Relaxed crystal structures

WBeB2 (Cmcm), relaxed in r2SCAN:
{"group": "Cmcm", "cell": {"a": 3.125, "b": 13.985, "c": 3.1}, "sites": [["W", "4c", 0, 0.0938, 0.25], ["Be", "4c", 0, 0.7505, 0.25], ["B", "4c", 0, 0.3432, 0.25], ["B", "4c", 0, 0.4693, 0.25]]}

VBeB2 (Cmcm), relaxed in r2SCAN:
{"group": "Cmcm", "cell": {"a": 3.022, "b": 13.509, "c": 3.018}, "sites": [["V", "4c", 0, 0.0945, 0.25], ["Be", "4c", 0, 0.7495, 0.25], ["B", "4c", 0, 0.3431, 0.25], ["B", "4c", 0, 0.468, 0.25]]}

TiBeB2 (Cmcm), relaxed in r2SCAN:
{"group": "Cmcm", "cell": {"a": 3.169, "b": 13.551, "c": 3.086}, "sites": [["Ti", "4c", 0, 0.0968, 0.25], ["Be", "4c", 0, 0.7502, 0.25], ["B", "4c", 0, 0.3403, 0.25], ["B", "4c", 0, 0.4671, 0.25]]}
